Relaxed surfaces of BrNb9C3P5S (P3m1)

Miller indices refer to the conventional cell with roughly a = 3.3 Å, c = 30.4 Å. A slab's termination, or an adsorbate's site, needn't be the most stable one. Unless it was free, the lattice is the bulk crystal's, which may come from another functional.

A (0001) slab (1 Br, 3 C, 9 Nb, 5 P and 1 S atoms), relaxed in r2SCAN+D4 with the first 13 atoms held:
19
Lattice="3.3096 0 0 -1.6548 2.8662 0 0 0 42.086" pbc="T T F"
Nb 1.655 0.955 11.678
P 0 1.911 13.4
Nb 1.655 0.955 15.039
P 0 1.911 16.661
Nb 1.655 0.955 18.42
C 0 0 19.559
Nb 0 1.911 20.7
P 1.655 0.955 22.458
Nb 0 1.911 24.08
P 1.655 0.955 25.702
Nb 0 1.911 27.46
C 0 0 28.601
Nb 1.655 0.955 29.754
Br 0 0 7.361
Nb 0 1.911 9.361
C 0 0 10.473
P 0 1.911 31.486
Nb 1.655 0.955 33.132
S 0 1.911 34.7
